Relaxed surfaces of SrGeSe2 (Pmc21)

Miller indices refer to the conventional cell with roughly a = 4.2 Å, b = 4.3 Å, c = 11.5 Å. A slab's termination, or an adsorbate's site, needn't be the most stable one. Unless it was free, the lattice is the bulk crystal's, which may come from another functional.

A (110) slab (8 Ge, 16 Se and 8 Sr atoms), relaxed in r2SCAN with the first 16 atoms held:
32
Lattice="6.0416 0 0 0 11.5544 0 0 0 26.0718" pbc="T T F"
Se 5.342 2.518 10.72
Se 2.495 5.059 10.89
Sr 5.509 5.77 10.884
Ge 2.738 2.661 11.129
Ge 3.549 8.438 11.923
Se 3.792 10.836 12.161
Sr 0.778 11.547 12.168
Se 0.945 8.295 12.331
Se 2.383 2.518 13.74
Se 5.577 5.059 13.911
Sr 2.55 5.77 13.904
Ge 5.821 2.661 14.149
Ge 0.589 8.438 14.943
Se 0.833 10.836 15.181
Sr 3.86 11.547 15.188
Se 4.027 8.295 15.352
Se 5.663 5.122 7.762
Sr 2.629 5.508 7.952
Se 2.32 2.519 8.105
Ge 5.899 2.676 8.114
Sr 3.868 0.033 9.132
Se 0.83 10.808 9.088
Se 4.008 8.314 9.377
Ge 0.564 8.512 9.536
Ge 2.764 2.734 16.536
Se 5.361 2.537 16.695
Sr 5.501 5.81 16.94
Se 2.498 5.031 16.983
Se 1.008 8.296 17.966
Ge 3.471 8.454 17.957
Sr 0.698 11.286 18.119
Se 3.707 10.899 18.309

A (110) slab (8 Ge, 16 Se and 8 Sr atoms), relaxed in r2SCAN with the first 10 atoms held:
32
Lattice="6.0416 0 0 0 11.5544 0 0 0 26.6867" pbc="T T F"
Se 0.945 8.295 11.129
Se 2.383 2.518 12.538
Se 5.577 5.059 12.708
Sr 2.55 5.77 12.701
Ge 5.821 2.661 12.946
Ge 0.589 8.438 13.74
Se 0.833 10.836 13.979
Sr 3.86 11.547 13.985
Se 4.027 8.295 14.149
Se 5.465 2.518 15.558
Se 0.974 10.871 7.87
Sr 4.025 11.411 8.148
Se 4.199 8.264 8.303
Ge 0.69 8.529 8.403
Se 5.211 2.447 9.598
Se 2.503 5.031 9.598
Sr 5.514 5.527 9.652
Ge 2.756 2.659 9.935
Ge 3.696 8.384 10.819
Sr 0.869 0.081 10.948
Se 3.881 10.791 11.039
Se 2.529 5.013 15.648
Sr 5.541 5.858 15.739
Ge 2.714 2.606 15.868
Ge 3.654 8.436 16.752
Sr 0.896 11.304 17.035
Se 1.199 8.224 17.089
Se 3.907 10.808 17.089
Ge 5.72 2.752 18.284
Se 2.211 2.487 18.383
Sr 2.385 5.634 18.539
Se 5.436 5.094 18.816

A (111) slab (8 Ge, 16 Se and 8 Sr atoms), relaxed in r2SCAN with the first 16 atoms held:
32
Lattice="6.0416 0 0 2.9594 11.9426 0 0 0 25.4082" pbc="T T F"
Ge 3.549 6.536 10.622
Se 2.383 0.348 10.883
Se 6.987 6.294 10.981
Ge 5.821 0.383 11.315
Se 3.792 8.795 11.459
Sr 6.819 9.482 11.645
Se 5.577 2.764 11.691
Sr 2.55 3.453 11.864
Ge 6.631 5.772 13.544
Se 8.425 11.527 13.805
Se 4.027 5.53 13.903
Ge 5.821 11.562 14.237
Se 6.874 8.032 14.381
Se 2.618 2 14.613
Sr 3.86 8.718 14.567
Sr 5.632 2.69 14.786
Se 4.023 6.979 8.192
Ge 2.883 1.048 8.435
Ge 6.546 7.159 8.367
Se 5.368 0.924 8.512
Se 6.877 9.497 8.505
Se 2.584 3.461 8.697
Sr 3.876 10.184 8.668
Sr 5.576 3.979 8.851
Ge 3.649 5.045 16.465
Ge 8.711 11.048 16.577
Se 5.283 10.809 16.704
Se 1.184 4.731 16.76
Sr 6.84 7.702 17.33
Se 3.818 7.3 17.435
Sr 2.456 1.906 17.541
Se 5.504 1.252 17.64

A (112) slab (8 Ge, 16 Se and 8 Sr atoms), relaxed in r2SCAN with the first 12 atoms held:
32
Lattice="6.0416 0 0 -0.1228 13.038 0 0 0 25.7906" pbc="T T F"
Ge 0.467 5.895 11.08
Se 2.495 1.979 11.276
Se 3.904 5.579 11.376
Sr 5.509 2.612 11.6
Se 0.71 7.909 12.402
Se 2.26 11.445 12.625
Sr 3.737 8.537 12.738
Ge 5.698 11.382 13.053
Ge 3.549 4.495 13.757
Se 5.577 0.58 13.953
Se 0.945 4.179 14.052
Sr 2.55 1.213 14.277
Ge 0.333 0.869 8.352
Se 5.547 3.117 8.461
Se 0.969 6.877 8.766
Sr 2.488 4.059 9.014
Ge 3.508 7.074 8.991
Se 3.754 9.327 9.635
Sr 0.733 9.842 10.084
Se 5.152 12.66 10.077
Ge 2.526 12.724 10.422
Se 3.788 6.51 15.011
Se 5.391 10.086 15.228
Sr 0.79 7.211 15.556
Ge 2.724 9.958 15.81
Ge 0.494 3.157 16.449
Se 4.084 2.847 16.513
Se 2.402 12.225 16.725
Sr 5.379 12.755 16.82
Se 2.675 8.585 17.775
Se 0.652 5.128 17.899
Sr 3.668 5.612 17.876

A (100) slab (6 Ge, 12 Se and 6 Sr atoms), relaxed in r2SCAN:
24
Lattice="4.3153 0 0 0 11.5544 0 0 0 28.0853" pbc="T T F"
Se 3.11 10.742 7.482
Ge 3.165 8.493 7.954
Sr 0.95 0.029 9.539
Se 1.204 8.158 9.707
Se 3.177 2.626 9.911
Sr 3.385 5.728 10.025
Ge 1.624 2.652 11.816
Se 3.074 10.834 11.759
Se 1.243 5.068 12.029
Ge 2.748 8.438 12.027
Sr 0.926 0.014 13.876
Se 1.099 8.339 13.92
Se 3.216 2.562 14.166
Sr 3.389 5.792 14.209
Ge 1.567 2.661 16.058
Se 3.073 10.845 16.056
Se 1.241 5.057 16.327
Ge 2.692 8.429 16.269
Sr 0.93 11.506 18.06
Se 1.138 8.404 18.175
Se 3.112 2.381 18.379
Sr 3.365 5.806 18.546
Ge 1.15 2.716 20.132
Se 1.206 4.965 20.603
